Relaxed point defects in CdS2 (Pbca)

Each is one defect in a periodic cell, named by the atoms that it adds and removes. Nearby atoms may have rearranged, and its site needn't be the most stable one. Unless it was free, the lattice is the bulk crystal's, which may come from another functional.

Cd in place of one S atom (Cd25S47, charge -2), loosely relaxed in r2SCAN+rVV10:
72
Lattice="6.3096 -6.3746 0 -6.3096 -6.3746 0 0 0 -19.0675" pbc="T T T"
Cd -0.037 -9.679 -19.052
Cd 3.283 -6.506 -18.999
Cd -3.148 -6.445 -19.029
S 2.494 -9.074 -18.65
S 0.691 -5.968 -18.587
S -5.675 -5.814 -18.611
S 2.519 -2.592 -18.565
S 4.297 -6.872 -16.7
Cd -0.574 -2.582 -16.618
S -0.703 -9.421 -16.413
S -2.509 -6.2 -16.41
Cd -0.073 -5.222 -15.956
Cd 2.872 -8.736 -15.835
Cd -0.067 -11.893 -15.692
Cd -3.262 -8.84 -15.74
S 2.34 -4.848 -15.395
S 0.454 -8.052 -15.347
S -3.692 -4.877 -15.339
S 0.867 -1.412 -14.948
S 3.736 -8.122 -13.281
S -2.498 -8.114 -13.159
S -0.702 -4.9 -13.213
S -0.647 -11.247 -13.144
Cd 3.004 -5.525 -13.095
Cd -3.242 -5.6 -12.769
Cd 0.04 -8.711 -12.749
Cd 0.058 -2.366 -12.747
S 2.528 -9.352 -12.128
S 0.581 -6.137 -12.148
S 2.58 -3.005 -12.081
S -5.728 -6.082 -12.001
S -2.579 -5.696 -10.059
S 3.712 -5.743 -10.142
S -0.592 -2.483 -10.068
S -0.586 -8.872 -10.034
Cd -3.132 -9.567 -9.555
Cd 3.172 -9.501 -9.557
Cd -0.006 -6.317 -9.564
Cd -0.068 -12.647 -9.484
S -3.781 -6.984 -8.962
S 0.594 -3.778 -8.964
S 0.622 -10.117 -8.905
S 2.543 -6.966 -8.943
S -2.568 -9.7 -6.935
S -0.592 -6.487 -6.924
S 5.703 -6.477 -6.889
S -2.549 -3.297 -6.921
Cd -3.121 -7.097 -6.369
Cd -0.027 -10.235 -6.328
Cd 3.172 -7.079 -6.33
Cd -0.025 -3.905 -6.341
S 0.61 -7.713 -5.765
S -3.756 -4.554 -5.801
S 2.542 -4.542 -5.764
S 0.613 -1.365 -5.791
S -0.617 -10.95 -3.846
S -2.531 -7.81 -3.848
S 3.768 -7.771 -3.811
S -0.589 -4.612 -3.813
Cd -3.193 -3.947 -3.252
Cd 0.041 -7.145 -3.183
Cd 3.135 -3.958 -3.16
Cd 0.077 -0.718 -3.242
S 0.582 -9.742 -2.67
S -3.695 -6.558 -2.681
S 0.586 -3.36 -2.651
S 2.594 -6.551 -2.612
S -2.6 -3.951 -0.684
S -0.498 -0.718 -0.714
S -0.617 -7.145 -0.613
S 3.744 -3.898 -0.548
Cd -0.029 -3.474 -0.045

Cd in place of one S atom (Cd25S47, charge -4), loosely relaxed in r2SCAN+rVV10:
72
Lattice="6.3096 -6.3746 0 -6.3096 -6.3746 0 0 0 -19.0675" pbc="T T T"
Cd -0.02 -9.628 -18.928
S -3.805 -8.878 -18.806
S 0.735 -5.712 -18.759
Cd 3.245 -6.563 -18.692
S -5.568 -5.836 -18.597
S 2.02 -8.606 -17.733
S -2.163 -6.34 -16.736
Cd -2.842 -3.92 -16.672
S -1.031 -9.672 -16.571
S -0.346 -3.243 -16.504
S 3.782 -6.481 -16.07
Cd -0.121 -11.979 -15.97
Cd -3.195 -8.626 -16.033
Cd 0.123 -5.866 -15.701
Cd 0.94 -8.483 -15.384
S 0.637 -1.799 -15.372
S 2.581 -4.991 -15.28
S -4.443 -4.544 -14.822
S 3.614 -8.198 -13.306
S -2.66 -8.067 -13.248
S -0.695 -4.893 -13.231
S -0.835 -11.19 -12.916
Cd 0.026 -8.553 -12.826
Cd 3.018 -5.671 -12.792
Cd -3.317 -5.525 -12.8
Cd -0.159 -2.307 -12.85
S 2.375 -2.929 -12.155
S -5.86 -6.2 -12.077
S 0.519 -5.98 -11.967
S 2.525 -9.291 -11.916
S 3.684 -5.73 -10.083
S -0.609 -8.79 -10.036
S -2.639 -5.677 -10.044
S -0.609 -2.536 -10.01
Cd -3.14 -9.508 -9.673
Cd 6.27 -6.341 -9.557
Cd 3.156 -9.44 -9.451
Cd -0.108 -6.251 -9.45
S 0.563 -10.136 -8.978
S -3.782 -6.986 -8.912
S 0.636 -3.752 -8.892
S 2.488 -6.894 -8.847
S -2.525 -9.708 -6.976
S -0.607 -6.473 -6.856
S 5.745 -6.459 -6.94
S -2.54 -3.29 -6.891
Cd 0.01 -10.264 -6.343
Cd -3.118 -7.128 -6.312
Cd 3.22 -7.021 -6.309
Cd 0.022 -3.844 -6.338
S 0.635 -7.739 -5.794
S 2.599 -4.511 -5.751
S 0.621 -1.318 -5.778
S -3.726 -4.54 -5.742
S 3.82 -7.777 -3.869
S -0.486 -4.601 -3.904
S -0.544 -10.961 -3.826
S -2.496 -7.82 -3.828
Cd 0.171 -7.142 -3.229
Cd -3.046 -3.959 -3.146
Cd 3.226 -4.018 -3.114
Cd 0.016 -0.732 -3.144
S 0.693 -3.312 -2.806
S -3.725 -6.562 -2.733
S 0.651 -9.765 -2.626
S 2.692 -6.619 -2.573
S -2.448 -3.827 -0.751
S -0.393 -7.087 -0.728
S 3.744 -3.946 -0.573
S -0.627 -0.654 -0.547
Cd -2.858 -6.315 -0.154
Cd -0.047 -3.293 -0.199

Cd in place of one S atom (Cd25S47, charge -1, atomic moments summing to 0.6 μB), relaxed in r2SCAN+rVV10:
72
Lattice="6.3096 -6.3746 0 -6.3096 -6.3746 0 0 0 -19.0675" pbc="T T T"
Cd -3.149 -6.436 -19.063
Cd 3.26 -6.505 -19.003
S 2.489 -9.064 -18.615
S -5.679 -5.799 -18.573
S 0.664 -5.864 -18.541
S 2.518 -2.573 -18.525
Cd -0.616 -2.579 -16.683
S 4.178 -6.85 -16.63
S -0.7 -9.454 -16.431
S -2.483 -6.146 -16.433
Cd -0.032 -5.417 -15.856
Cd -3.203 -8.836 -15.755
Cd 2.833 -8.782 -15.788
Cd -0.014 -11.959 -15.745
S 2.369 -4.874 -15.413
S 0.426 -8.11 -15.312
S -3.691 -4.906 -15.302
S 0.872 -1.513 -15.02
S 3.73 -8.135 -13.294
S -0.632 -11.285 -13.217
S -2.5 -8.124 -13.179
S -0.697 -4.895 -13.219
Cd 3.021 -5.53 -13.04
Cd 0.021 -8.756 -12.687
Cd -3.234 -5.618 -12.712
Cd 0.057 -2.358 -12.743
S 0.577 -6.153 -12.169
S 2.533 -9.366 -12.13
S 2.576 -3.011 -12.1
S -5.742 -6.115 -12.039
S 3.712 -5.735 -10.157
S -2.574 -5.696 -10.053
S -0.598 -2.488 -10.079
S -0.6 -8.876 -10.034
Cd -0.001 -6.323 -9.559
Cd -0.071 -12.663 -9.49
Cd -3.147 -9.567 -9.546
Cd 3.17 -9.5 -9.543
S -3.787 -6.985 -8.972
S 2.544 -6.962 -8.96
S 0.592 -3.783 -8.981
S 0.619 -10.133 -8.932
S -2.563 -9.694 -6.929
S -0.594 -6.482 -6.921
S 5.7 -6.463 -6.889
S -2.551 -3.283 -6.911
Cd -3.124 -7.095 -6.368
Cd -0.021 -3.898 -6.361
Cd -0.017 -10.231 -6.342
Cd 3.171 -7.072 -6.332
S 0.611 -7.708 -5.765
S -3.754 -4.547 -5.794
S 2.542 -4.538 -5.764
S 0.61 -1.356 -5.796
S -0.597 -10.927 -3.825
S -2.529 -7.788 -3.821
S 3.772 -7.753 -3.787
S -0.592 -4.597 -3.817
Cd -3.184 -3.935 -3.255
Cd 0.061 -0.696 -3.258
Cd 0.041 -7.125 -3.191
Cd 3.171 -3.957 -3.178
S 0.596 -9.712 -2.651
S -3.712 -6.541 -2.666
S 0.618 -3.329 -2.715
S 2.593 -6.533 -2.592
S -2.595 -3.921 -0.661
S -0.505 -0.699 -0.678
S -0.6 -7.08 -0.578
S 3.728 -3.884 -0.522
Cd 0.003 -3.403 -0.194
Cd -0.043 -9.651 -0.012

Cd in place of one S atom (Cd25S47, charge -3, atomic moments summing to 0.6 μB), loosely relaxed in r2SCAN+rVV10:
72
Lattice="6.3096 -6.3746 0 -6.3096 -6.3746 0 0 0 -19.0675" pbc="T T T"
S 0.764 -5.638 -18.853
Cd -0.054 -9.581 -18.813
S -3.798 -8.85 -18.748
Cd 3.279 -6.538 -18.741
S -5.559 -5.776 -18.555
S 1.99 -8.51 -17.684
S -2.167 -6.322 -16.687
Cd -2.822 -3.869 -16.728
S -0.345 -3.128 -16.567
S -1.012 -9.615 -16.387
S 3.856 -6.489 -16.115
Cd 0.204 -5.77 -16.111
Cd -3.227 -8.616 -16.003
Cd -0.066 -11.967 -15.914
Cd 1.019 -8.463 -15.305
S 2.559 -5.093 -15.318
S 0.637 -1.801 -15.305
S -4.371 -4.506 -14.822
S -0.694 -4.982 -13.352
S 3.568 -8.209 -13.324
S -2.667 -8.103 -13.243
S -0.827 -11.321 -13.033
Cd 2.981 -5.684 -12.756
Cd -3.299 -5.53 -12.774
Cd -0.193 -2.426 -12.811
Cd -0.074 -8.815 -12.663
S 2.401 -2.992 -12.151
S -5.856 -6.273 -12.102
S 0.464 -6.171 -12.116
S 2.497 -9.296 -11.91
S -2.636 -5.676 -10.061
S 3.675 -5.736 -10.083
S -0.644 -8.84 -10.002
S -0.631 -2.54 -10.042
Cd 6.266 -6.349 -9.558
Cd 3.122 -3.153 -9.615
Cd -0.088 -6.28 -9.534
Cd 3.145 -9.452 -9.425
S 0.565 -10.167 -8.968
S -3.784 -6.98 -8.927
S 2.48 -6.903 -8.856
S 0.596 -3.791 -8.94
S -2.533 -9.695 -6.96
S -0.602 -6.48 -6.901
S 5.731 -6.462 -6.945
S -2.535 -3.28 -6.875
Cd 0.008 -10.268 -6.328
Cd -3.116 -7.099 -6.303
Cd 3.214 -7.021 -6.291
Cd 0.017 -3.885 -6.333
S 0.631 -7.732 -5.807
S 0.618 -1.337 -5.81
S -3.724 -4.528 -5.725
S 2.594 -4.508 -5.742
S -0.502 -4.584 -3.865
S -0.543 -10.933 -3.812
S -2.494 -7.798 -3.812
S 3.828 -7.758 -3.834
Cd 0.159 -7.145 -3.242
Cd 0.045 -0.699 -3.198
Cd 3.24 -4.007 -3.094
Cd -3.062 -3.927 -3.1
S 0.706 -3.276 -2.819
S -3.713 -6.541 -2.704
S 0.642 -9.747 -2.592
S 2.685 -6.594 -2.555
S -0.393 -7.065 -0.719
S -2.461 -3.8 -0.676
S 5.718 -6.935 -0.572
S 3.773 -3.895 -0.524
Cd -0.051 -3.188 -0.255
Cd -2.847 -6.308 -0.131

S in place of one Cd atom (Cd23S49, charge -2), loosely relaxed in r2SCAN+rVV10:
72
Lattice="6.3096 -6.3746 0 -6.3096 -6.3746 0 0 0 -19.0675" pbc="T T T"
Cd -3.147 -6.353 -19.054
Cd 0.005 -3.155 -19.061
S 0.6 -12.062 -18.517
S -3.758 -8.896 -18.485
S 2.548 -8.872 -18.523
S 0.584 -5.702 -18.483
S -0.642 -9.349 -16.51
S -2.563 -6.203 -16.457
S 3.732 -6.16 -16.46
S -0.616 -3.004 -16.459
Cd -0.03 -11.92 -15.871
Cd 3.146 -8.787 -15.888
Cd -3.148 -8.785 -15.789
Cd -0.045 -5.569 -15.775
S 0.578 -8.128 -15.372
S -3.764 -4.954 -15.32
S 2.539 -4.948 -15.27
S 0.58 -1.731 -15.345
S -0.655 -11.273 -13.389
S 3.651 -8.066 -13.417
S -2.598 -8.116 -13.293
S -0.62 -4.925 -13.275
Cd -0.03 -8.795 -12.782
Cd -0.082 -2.005 -12.751
Cd -3.165 -5.598 -12.638
Cd 3.075 -5.52 -12.551
S 2.516 -9.371 -12.279
S 0.547 -6.278 -12.218
S -5.728 -5.944 -12.091
S 2.398 -2.917 -12.144
S 0.045 -3.763 -10.323
S -0.91 -1.971 -10.211
S -0.508 -8.978 -10.098
S -2.46 -5.738 -9.97
S 3.833 -5.739 -10.036
Cd 3.102 -9.511 -9.598
Cd -2.994 -9.468 -9.507
Cd 0.005 -6.522 -9.378
S 0.658 -10.365 -9.085
S -3.867 -6.983 -9.052
S 2.536 -6.968 -8.99
S 1.047 -3.934 -8.551
S 5.793 -6.572 -7.003
S -2.542 -3.29 -6.904
S -2.433 -9.634 -6.774
S -0.604 -6.488 -6.794
Cd 0.07 -10.389 -6.502
Cd -3.207 -7.078 -6.508
Cd 3.283 -7.027 -6.398
Cd -0.068 -3.836 -6.219
S 0.665 -7.768 -5.762
S -3.718 -4.538 -5.73
S 2.624 -4.529 -5.715
S 0.607 -1.322 -5.675
S -0.577 -10.89 -3.77
S -2.56 -7.685 -3.781
S 3.757 -7.71 -3.742
S -0.586 -4.533 -3.699
Cd 0.028 -7.116 -3.261
Cd -3.169 -3.878 -3.202
Cd 3.171 -3.861 -3.224
Cd 0.013 -0.664 -3.188
S 0.613 -9.667 -2.598
S -3.739 -6.467 -2.585
S 2.549 -6.464 -2.609
S 0.624 -3.276 -2.584
S -2.565 -10.145 -0.564
S -0.595 -6.95 -0.579
S 5.699 -6.967 -0.542
S -2.555 -3.783 -0.545
Cd -0.012 -9.508 -0.019
Cd 3.134 -6.312 0.001

S in place of one Cd atom (Cd23S49, charge -4), loosely relaxed in r2SCAN+rVV10:
72
Lattice="6.3096 -6.3746 0 -6.3096 -6.3746 0 0 0 -19.0675" pbc="T T T"
Cd -0.147 -9.521 -19.062
Cd -3.182 -6.382 -19.034
Cd -0.372 -3.206 -19.04
Cd 3.208 -6.307 -18.921
S 2.354 -8.818 -18.751
S 0.55 -12.107 -18.532
S 2.473 -2.543 -18.512
S 0.573 -5.694 -18.338
S -1.762 -2.651 -16.93
S -0.575 -9.456 -16.387
S -2.592 -6.239 -16.397
S 3.74 -6.349 -16.288
S 0.045 -3.197 -16.172
Cd -0.06 -12.078 -15.875
Cd -3.045 -8.8 -15.854
Cd -0.033 -5.898 -15.7
S 0.764 -8.308 -15.293
S -3.813 -4.979 -15.305
S 2.583 -4.917 -15.267
S 0.804 -1.699 -14.977
S 3.727 -8.246 -13.403
S -0.623 -11.365 -13.231
S -2.529 -8.17 -13.189
S -0.649 -5.001 -13.245
Cd 0.056 -8.798 -12.774
Cd 3.101 -5.745 -12.828
Cd -3.267 -5.628 -12.823
Cd -0.093 -2.416 -12.632
S 2.563 -9.426 -12.155
S 0.56 -6.206 -12.074
S 2.538 -3.075 -12.137
S -5.752 -6.183 -12.017
S 3.609 -5.718 -10.193
S -0.61 -8.854 -10.115
S -2.576 -5.744 -10.115
S -0.63 -2.547 -10.054
Cd -3.178 -9.502 -9.57
Cd -3.168 -3.201 -9.577
Cd 6.114 -6.26 -9.469
Cd -0.071 -6.33 -9.415
S 2.483 -7.029 -9.059
S 0.608 -10.099 -9.002
S -3.814 -6.961 -8.978
S 0.573 -3.783 -8.916
S -2.568 -9.707 -7.005
S 5.748 -6.489 -7.049
S -2.543 -3.35 -6.934
S -0.659 -6.478 -6.812
Cd 3.407 -7.114 -6.462
Cd -0.115 -10.433 -6.388
Cd -3.228 -7.152 -6.289
Cd -0.028 -3.784 -6.245
S 2.588 -4.719 -5.992
S 0.629 -7.775 -5.821
S -3.798 -4.561 -5.813
S 1.164 -1.911 -5.125
S -0.715 -10.891 -3.818
S 3.747 -7.698 -3.787
S -0.653 -4.604 -3.696
S -2.336 -7.708 -3.589
Cd 2.845 -3.693 -3.523
Cd -3.245 -3.886 -3.317
Cd 0.037 -0.662 -3.304
Cd 0.186 -7.104 -3.199
S 2.612 -6.353 -2.673
S 0.526 -9.728 -2.637
S -3.663 -6.485 -2.583
S 0.487 -3.51 -2.362
S 5.703 -6.923 -0.704
S -2.853 -3.816 -0.745
S 3.674 -3.788 -0.597
S -0.603 -6.898 -0.492

S in place of one Cd atom (Cd23S49, charge -1, atomic moments summing to 0.7 μB), relaxed in r2SCAN+rVV10:
72
Lattice="6.3096 -6.3746 0 -6.3096 -6.3746 0 0 0 -19.0675" pbc="T T T"
Cd -3.139 -6.338 -19.059
Cd 0.004 -3.162 -19.064
S 0.605 -12.051 -18.519
S -3.759 -8.884 -18.498
S 2.547 -8.867 -18.527
S 0.592 -5.708 -18.482
S -0.632 -9.364 -16.485
S -0.617 -3.025 -16.462
S -2.558 -6.21 -16.442
S 3.725 -6.185 -16.448
Cd -0.04 -11.939 -15.879
Cd 3.141 -8.799 -15.9
Cd -3.145 -8.803 -15.833
Cd -0.04 -5.579 -15.79
S 0.594 -1.747 -15.372
S 0.573 -8.139 -15.333
S -3.769 -4.965 -15.312
S 2.539 -4.961 -15.263
S -0.631 -11.349 -13.351
S 3.665 -8.12 -13.386
S -2.579 -8.138 -13.295
S -0.624 -4.922 -13.25
Cd -0.016 -8.825 -12.792
Cd -0.052 -2.147 -12.824
Cd -3.207 -5.619 -12.683
Cd 3.101 -5.563 -12.606
S 2.517 -9.397 -12.234
S 0.556 -6.251 -12.178
S 2.468 -2.955 -12.152
S -5.737 -6.078 -12.072
S -0.006 -3.652 -10.23
S -0.513 -8.984 -10.119
S 3.809 -5.725 -10.054
S -1.004 -1.929 -10.148
S -2.505 -5.717 -9.997
Cd -2.971 -9.463 -9.515
Cd 3.001 -9.512 -9.543
Cd -0.029 -6.522 -9.434
S 0.61 -10.39 -9.093
S -3.845 -6.983 -9.044
S 2.526 -6.932 -8.992
S 1.049 -3.869 -8.527
S 5.805 -6.56 -7.013
S -2.52 -3.267 -6.928
S -2.442 -9.624 -6.806
S -0.597 -6.449 -6.844
Cd 0.067 -10.377 -6.473
Cd -3.192 -7.069 -6.464
Cd 3.306 -7.015 -6.363
Cd -0.059 -3.819 -6.15
S 0.667 -7.735 -5.81
S -3.704 -4.514 -5.762
S 2.63 -4.514 -5.73
S 0.612 -1.299 -5.67
S -0.576 -10.875 -3.788
S -2.549 -7.668 -3.792
S 3.769 -7.698 -3.744
S -0.587 -4.527 -3.679
Cd 0.043 -7.11 -3.274
Cd -3.172 -3.86 -3.206
Cd 3.178 -3.845 -3.214
Cd 0.021 -0.642 -3.168
S 0.613 -9.65 -2.617
S -3.729 -6.443 -2.604
S 2.553 -6.449 -2.623
S 0.633 -3.261 -2.586
S -2.558 -10.142 -0.558
S -0.591 -6.951 -0.58
S -2.555 -3.775 -0.55
S 5.703 -6.962 -0.537
Cd -0.01 -9.499 -0.019
Cd 3.137 -6.308 -0.006

S in place of one Cd atom (Cd47S97, charge +2), loosely relaxed in r2SCAN+rVV10:
144
Lattice="0 12.7492 0 -12.6192 6.3746 0 0 0 19.0675" pbc="T T T"
Cd -3.17 12.749 0.002
S -3.76 3.836 0.575
S -12.017 7.014 0.577
S -5.707 7.061 0.608
S -3.784 10.194 0.592
S -12.005 13.382 0.576
S -5.736 13.39 0.591
S -10.08 16.581 0.592
S -10.043 10.185 0.653
S -0.564 3.3 2.631
S -2.572 6.483 2.626
S -8.877 6.556 2.631
S -0.571 9.674 2.614
S -2.569 12.83 2.634
S -6.94 16.033 2.625
S -7.084 9.781 2.677
S -8.899 12.699 2.701
Cd -0.031 0.686 3.198
Cd -3.156 3.901 3.2
Cd -6.333 7.04 3.225
Cd -0.051 7.073 3.188
Cd -3.096 10.234 3.203
S -9.419 10.339 3.226
Cd -6.272 13.477 3.227
Cd -9.45 16.649 3.197
S -10.018 7.852 3.736
S -11.935 10.858 3.741
S -5.732 4.501 3.788
S -3.781 7.722 3.773
S -5.771 10.89 3.772
S -10.064 14.001 3.756
S -3.728 14.105 3.781
S -11.986 17.269 3.778
S -8.921 10.862 5.634
S -0.592 1.338 5.739
S -8.868 4.521 5.738
S -2.558 4.523 5.746
S -0.6 7.698 5.741
S -2.575 10.904 5.742
S -6.923 7.723 5.75
S -6.94 14.069 5.755
Cd -9.475 7.054 6.342
Cd -3.177 7.063 6.346
Cd -0.003 10.253 6.339
Cd -6.292 3.87 6.358
Cd -0.01 3.87 6.357
Cd -6.255 10.231 6.37
Cd -3.178 13.447 6.353
Cd -9.507 13.491 6.362
S -3.751 3.286 6.907
S -12.006 6.476 6.885
S -5.725 6.477 6.898
S -10.043 9.685 6.853
S -3.737 9.654 6.915
S -12.021 12.827 6.885
S -5.734 12.827 6.896
S -10.075 16.057 6.905
S -6.924 3.822 8.977
S -0.609 3.825 8.977
S -8.861 7.02 8.969
S -2.553 7.009 8.975
S -6.935 10.197 8.974
S -0.607 10.194 8.969
S -8.862 13.354 8.958
S -2.55 13.386 8.974
Cd -3.164 3.188 9.547
Cd -6.306 6.373 9.546
Cd -0.006 6.379 9.54
Cd -9.467 15.934 9.545
Cd -12.618 19.116 9.534
Cd -9.466 9.538 9.59
Cd -3.158 9.559 9.559
Cd -6.3 12.748 9.55
S -3.76 5.744 10.088
S -10.065 5.754 10.084
S -12.018 8.926 10.074
S -5.718 8.931 10.078
S -10.074 12.099 10.069
S -3.756 12.12 10.088
S -12.014 15.303 10.077
S -5.714 15.304 10.084
S -2.557 3.098 12.162
S -6.917 6.285 12.168
S -0.603 6.286 12.163
S -8.856 9.474 12.178
S -2.55 9.476 12.169
S -6.92 12.662 12.166
S -0.601 12.657 12.16
S -8.866 15.84 12.161
Cd -0.029 2.495 12.74
Cd -9.445 5.672 12.745
Cd -3.14 5.686 12.739
Cd -6.317 8.867 12.745
Cd -0.018 8.872 12.742
Cd -9.455 12.064 12.741
Cd -3.138 12.064 12.743
Cd -6.33 15.253 12.745
S -5.708 5.048 13.311
S -10.075 8.224 13.292
S -3.756 8.231 13.307
S -12.018 11.415 13.303
S -5.711 11.42 13.304
S -10.07 14.604 13.309
S -3.763 14.606 13.304
S -12.015 17.794 13.307
S -0.6 1.86 15.314
S -2.561 5.047 15.311
S -8.863 5.051 15.329
S -6.921 8.236 15.317
S -0.598 8.232 15.315
S -8.861 11.411 15.316
S -2.557 11.423 15.31
S -6.921 14.619 15.32
Cd -9.489 8.864 15.825
Cd -3.178 2.499 15.855
Cd -6.295 5.691 15.87
Cd -3.168 8.876 15.857
Cd -12.618 12.057 15.857
Cd -6.293 12.074 15.853
Cd -9.479 15.244 15.877
Cd -12.611 18.436 15.861
S -5.707 9.482 16.439
S -5.713 3.109 16.462
S -10.074 6.303 16.454
S -3.762 6.292 16.453
S -12.005 9.469 16.454
S -10.075 12.643 16.452
S -3.765 12.66 16.455
S -12.008 15.848 16.452
S -2.575 2.556 18.524
S -0.58 5.731 18.531
S -2.575 8.943 18.528
S -6.925 12.125 18.53
S -0.607 12.131 18.526
S -6.906 5.791 18.557
S -8.883 8.959 18.567
S -8.866 15.292 18.586
Cd -0.032 3.168 19.05
Cd -6.313 9.576 19.025
Cd -0.015 9.565 19.047
Cd -9.477 12.732 19.037
Cd -6.308 3.212 19.064
Cd -9.473 6.37 19.054
Cd -3.142 6.382 19.056

One Cd vacancy (Cd47S96, charge -2), relaxed in r2SCAN+rVV10:
143
Lattice="0 12.7492 0 -12.6192 6.3746 0 0 0 19.0675" pbc="T T T"
Cd -9.439 6.408 0.032
Cd -3.154 6.367 0.02
Cd -12.523 9.596 0.049
Cd -3.138 12.763 0.029
Cd -12.604 15.938 0.029
Cd -6.327 15.917 0.02
Cd -6.366 9.571 0.16
Cd -9.457 12.623 0.192
S -3.752 3.805 0.539
S -12.01 6.996 0.536
S -5.697 6.989 0.548
S -3.76 10.199 0.541
S -12.016 13.388 0.549
S -10.049 16.567 0.541
S -5.691 13.375 0.557
S -10.031 10.097 0.672
S -0.641 3.306 2.625
S -8.891 6.429 2.643
S -2.547 6.476 2.634
S -0.601 9.612 2.647
S -2.514 12.86 2.64
S -6.894 16.032 2.635
S -7.032 9.717 2.685
S -8.873 12.725 2.755
Cd -3.149 3.889 3.217
Cd -12.551 7.127 3.213
Cd -6.39 7.174 3.179
Cd -3.122 10.262 3.195
Cd -12.588 13.35 3.237
Cd -6.391 13.393 3.206
Cd -9.444 16.624 3.216
S -5.709 4.573 3.748
S -10.042 7.796 3.696
S -11.918 10.855 3.684
S -5.662 10.871 3.734
S -3.768 7.714 3.76
S -10.044 14.111 3.764
S -3.775 14.077 3.751
S -12.036 17.273 3.762
S -8.898 10.887 5.679
S -0.623 1.351 5.774
S -8.868 4.543 5.786
S -2.54 4.544 5.783
S -6.921 7.727 5.775
S -0.608 7.725 5.773
S -2.562 10.901 5.78
S -6.893 14.12 5.783
Cd -9.539 7.143 6.184
Cd -12.528 10.298 6.181
Cd -6.294 3.916 6.302
Cd -3.181 7.097 6.315
Cd -6.386 10.321 6.269
Cd -9.462 13.374 6.29
Cd -3.177 13.457 6.304
Cd -12.586 16.644 6.311
S -3.757 3.303 6.912
S -12.028 6.488 6.91
S -5.711 6.491 6.918
S -10.05 9.698 6.932
S -3.808 9.682 6.904
S -12.022 12.866 6.921
S -5.697 12.873 6.926
S -10.059 16.018 6.908
S -0.588 3.811 8.933
S -8.88 7.001 8.934
S -6.906 3.828 8.988
S -2.56 7.013 8.984
S -6.907 10.211 8.985
S -0.603 10.2 8.979
S -8.87 13.387 8.984
S -2.552 13.39 8.979
Cd -3.134 3.211 9.517
Cd -12.613 6.387 9.521
Cd -6.343 6.398 9.525
Cd -0.004 6.355 9.52
Cd -9.456 9.559 9.511
Cd -3.163 9.573 9.508
Cd -6.319 12.765 9.534
Cd -9.471 15.947 9.516
S -10.063 5.752 10.094
S -3.773 5.755 10.099
S -12.019 8.941 10.092
S -5.712 8.942 10.108
S -10.066 12.122 10.11
S -3.757 12.129 10.098
S -12.025 15.301 10.094
S -5.696 15.317 10.104
S -2.553 3.093 12.155
S -6.909 6.282 12.168
S -0.597 6.271 12.155
S -8.865 9.458 12.152
S -2.557 9.464 12.152
S -6.905 12.65 12.17
S -0.596 12.651 12.153
S -8.87 15.83 12.16
Cd -0.016 2.494 12.733
Cd -9.442 5.675 12.741
Cd -3.135 5.684 12.739
Cd -0.02 8.864 12.74
Cd -9.447 12.055 12.744
Cd -3.132 12.059 12.737
Cd -6.331 15.243 12.744
Cd -6.332 8.875 12.756
S -5.706 5.039 13.31
S -10.064 8.222 13.306
S -3.755 8.23 13.309
S -12.018 11.413 13.313
S -5.7 11.413 13.316
S -10.068 14.601 13.324
S -3.752 14.606 13.309
S -12.015 17.788 13.304
S -0.597 1.849 15.295
S -8.864 5.007 15.298
S -2.542 5.039 15.293
S -6.902 8.223 15.307
S -0.607 8.224 15.299
S -8.862 11.41 15.292
S -2.549 11.412 15.296
S -6.901 14.581 15.298
Cd -3.165 2.495 15.889
Cd -6.296 5.673 15.876
Cd -9.486 8.865 15.875
Cd -3.196 8.873 15.885
Cd -6.286 12.021 15.898
Cd -12.571 12.065 15.886
Cd -9.475 15.196 15.92
Cd -12.589 18.428 15.872
S -5.709 3.076 16.45
S -10.055 6.261 16.442
S -3.751 6.27 16.441
S -12.021 9.467 16.444
S -3.747 12.65 16.449
S -12.019 15.834 16.446
S -5.721 9.441 16.502
S -10.039 12.611 16.508
S -2.507 2.558 18.513
S -6.903 5.723 18.504
S -0.603 5.746 18.508
S -8.87 8.938 18.469
S -2.547 8.927 18.511
S -6.905 12.115 18.515
S -0.603 12.101 18.504
S -8.871 15.223 18.552
